Relaxed point defects in Li3PaS4 (P2/c)

Each is one defect in a periodic cell, named by the atoms that it adds and removes. Nearby atoms may have rearranged, and its site needn't be the most stable one. Unless it was free, the lattice is the bulk crystal's, which may come from another functional.

Mg in place of one Li atom (Li17MgPa6S24, charge +1), loosely relaxed in r2SCAN:
48
Lattice="-6.4967 7.6234 -0.0119 2.2986 7.6234 -6.2664 -4.1981 -7.6234 -6.2784" pbc="T T T"
Li -2.48 0.756 -10.979
Pa -5.72 2.686 -10.993
Li -5.731 6.725 -10.989
S -4.631 0.957 -9.473
S -4.625 8.577 -9.454
S -7.867 2.955 -9.423
S -1.351 2.956 -9.408
S -4.73 4.676 -9.405
S -7.952 6.669 -9.365
Li -3.649 -0.757 -7.877
Li -6.867 0.877 -7.857
Li -3.641 2.73 -7.872
Pa -6.876 4.917 -7.866
Li -6.866 8.523 -7.866
Li -3.64 -4.902 -7.836
Pa -0.369 4.924 -7.837
Li -3.625 6.883 -7.843
Li -3.582 10.338 -7.83
S -5.88 -4.668 -6.278
S -5.785 -0.954 -6.336
S -5.885 2.958 -6.283
S -2.524 4.663 -6.298
S -5.857 6.671 -6.266
S 0.711 6.664 -6.331
S -5.885 10.582 -6.284
S -2.52 12.279 -6.283
S -2.509 -2.904 -6.243
S -2.596 0.915 -6.202
S -9.119 0.968 -6.243
S -2.609 8.563 -6.229
Li -4.816 -2.739 -4.72
Mg -1.525 -0.919 -4.714
Li -4.809 0.776 -4.729
Pa -8.016 2.674 -4.719
Pa -1.523 2.721 -4.703
Li -4.747 4.894 -4.702
Li -1.524 6.746 -4.7
Li -4.735 8.393 -4.698
Li -4.764 12.523 -4.716
S -3.686 -0.946 -3.167
S -0.447 0.904 -3.223
S -3.656 2.956 -3.154
S -7.03 4.72 -3.187
S -0.519 4.648 -3.125
S -3.752 6.67 -3.089
Pa -2.677 4.934 -1.568
Li -2.684 0.905 -1.547
Li -5.894 6.842 -1.546

Mg in place of one Li atom (Li17MgPa6S24, charge +1), relaxed in HSE06:
48
Lattice="-6.4967 7.6234 -0.0119 2.2986 7.6234 -6.2664 -4.1981 -7.6234 -6.2784" pbc="T T T"
Li -2.48 0.741 -10.98
Pa -5.721 2.693 -10.989
Li -5.73 6.735 -10.989
S -4.628 0.965 -9.483
S -4.623 8.591 -9.464
S -7.853 2.961 -9.423
S -1.335 2.964 -9.408
S -4.747 4.673 -9.403
S -7.954 6.659 -9.354
Li -3.649 -0.749 -7.88
Li -6.866 0.868 -7.857
Li -3.644 2.741 -7.877
Pa -6.879 4.918 -7.865
Li -6.866 8.514 -7.866
Li -3.642 -4.896 -7.833
Pa -0.366 4.923 -7.838
Li -3.626 6.901 -7.843
Li -3.577 10.342 -7.825
S -5.895 -4.662 -6.275
S -5.783 -0.962 -6.346
S -5.901 2.964 -6.281
S -2.508 4.653 -6.301
S -5.854 6.664 -6.273
S 0.713 6.652 -6.342
S -5.9 10.591 -6.283
S -2.508 12.274 -6.286
S -2.5 -2.914 -6.24
S -2.603 0.924 -6.193
S -9.122 0.98 -6.233
S -2.611 8.573 -6.217
Li -4.819 -2.745 -4.72
Mg -1.525 -0.917 -4.714
Li -4.809 0.764 -4.731
Pa -8.016 2.68 -4.718
Pa -1.523 2.721 -4.705
Li -4.745 4.886 -4.705
Li -1.524 6.755 -4.7
Li -4.732 8.381 -4.696
Li -4.764 12.516 -4.717
S -3.689 -0.955 -3.159
S -0.443 0.913 -3.233
S -3.641 2.963 -3.157
S -7.039 4.714 -3.187
S -0.533 4.635 -3.127
S -3.754 6.661 -3.079
Pa -2.675 4.93 -1.57
Li -2.685 0.894 -1.546
Li -5.893 6.856 -1.545

Mg in place of one Li atom (Li17MgPa6S24, atomic moments summing to 0.9 μB), loosely relaxed in HSE06:
48
Lattice="-6.4967 7.6234 -0.0119 2.2986 7.6234 -6.2664 -4.1981 -7.6234 -6.2784" pbc="T T T"
Li -2.478 0.732 -10.983
Pa -5.722 2.696 -10.986
Li -5.708 6.722 -11.004
S -4.623 0.968 -9.483
S -4.62 8.58 -9.469
S -1.337 2.949 -9.417
S -7.852 2.959 -9.421
S -4.743 4.668 -9.398
S -7.941 6.656 -9.361
Li -3.681 -0.766 -7.872
Li -6.872 0.855 -7.852
Li -3.625 2.725 -7.873
Pa -6.883 4.917 -7.865
Li -3.679 -4.917 -7.847
Pa -0.368 4.899 -7.809
Li -3.554 6.859 -7.825
Li -6.894 8.517 -7.846
Li -3.595 10.362 -7.806
S -2.544 4.724 -6.36
S -5.891 -4.66 -6.265
S -5.825 -0.97 -6.328
S -5.906 2.967 -6.293
S -5.857 6.66 -6.28
S 0.714 6.66 -6.332
S -5.835 10.593 -6.322
S -2.501 12.284 -6.265
S -2.494 -2.928 -6.233
S -2.642 0.859 -6.229
S -9.116 0.983 -6.224
S -2.613 8.58 -6.216
Li -4.775 0.735 -4.751
Li -4.811 -2.734 -4.728
Mg -1.529 -0.889 -4.705
Pa -8.004 2.672 -4.713
Pa -1.538 2.721 -4.719
Li -4.687 4.892 -4.717
Li -1.519 6.75 -4.707
Li -4.771 8.398 -4.689
Li -4.782 12.515 -4.725
S -3.691 -0.964 -3.156
S -0.414 0.872 -3.194
S -7.05 4.719 -3.195
S -3.704 2.996 -3.113
S -0.507 4.702 -3.07
S -3.74 6.674 -3.079
Li -2.634 0.884 -1.591
Pa -2.674 4.923 -1.592
Li -5.903 6.889 -1.573

One Pa vacancy (Li24Pa7S32, net moment 1 μB), relaxed in r2SCAN:
63
Lattice="-4.1981 7.6234 -6.2784 -4.1981 -7.6234 -6.2784 -21.3898 0 -12.5805" pbc="T T T"
S -25.996 1.034 -22.336
Li -25.052 2.912 -20.391
Li -24.875 -1.007 -20.148
S -23.979 -2.937 -18.924
S -24.029 1 -18.859
S -20.732 -1.001 -18.835
S -23.898 4.721 -18.818
S -22.481 -5.28 -17.399
Li -19.68 0.774 -17.264
Pa -22.922 2.683 -17.297
Li -22.946 -1.049 -17.247
Li -22.828 6.495 -17.214
Li -19.809 -2.622 -17.071
S -15.293 0.948 -15.774
S -21.946 4.718 -15.751
S -18.593 -4.623 -15.731
S -21.882 -2.857 -15.654
S -21.797 1.041 -15.7
S -18.566 2.889 -15.669
S -18.695 -0.87 -15.567
Li -21.047 -0.988 -14.367
Li -17.283 0.824 -14.327
Li -14.098 2.666 -14.302
Li -20.881 3.027 -14.293
Li -14.238 -0.79 -14.184
Li -17.608 -6.756 -14.134
Pa -17.584 -2.678 -14.139
Pa -17.694 4.897 -14.069
S -9.975 -0.968 -12.652
S -16.597 -4.656 -12.579
S -16.513 -0.928 -12.61
S -13.229 4.691 -12.598
S -13.192 -2.914 -12.515
S -13.312 0.973 -12.544
S -16.738 2.727 -12.436
Li -8.983 -2.646 -11.058
Li -12.13 -0.893 -11.095
Pa -12.229 -4.895 -10.987
Li -15.41 -2.699 -11.042
Li -15.338 0.678 -11.038
Pa -12.246 2.728 -11.011
Li -12.178 6.761 -11.032
Li -9.092 0.973 -10.625
S -7.915 -0.902 -9.459
S -11.286 4.716 -9.453
S -7.856 -4.636 -9.441
S -11.242 0.959 -9.445
S -11.281 -3.004 -9.298
S -14.514 -0.966 -9.346
S -7.966 2.928 -9.343
Pa -6.863 4.835 -7.961
Pa -6.896 -2.644 -7.869
Li -7.076 1.019 -7.865
Li -10.007 2.769 -7.893
Li -6.824 -6.819 -7.848
Li -10.236 -0.763 -7.797
S -5.796 -0.889 -6.41
S -5.902 -4.647 -6.294
S -5.892 2.917 -6.263
S -9.145 0.958 -6.2
Li -4.772 0.729 -4.756
Li -4.589 -2.862 -4.695
S -3.755 -0.953 -3.141
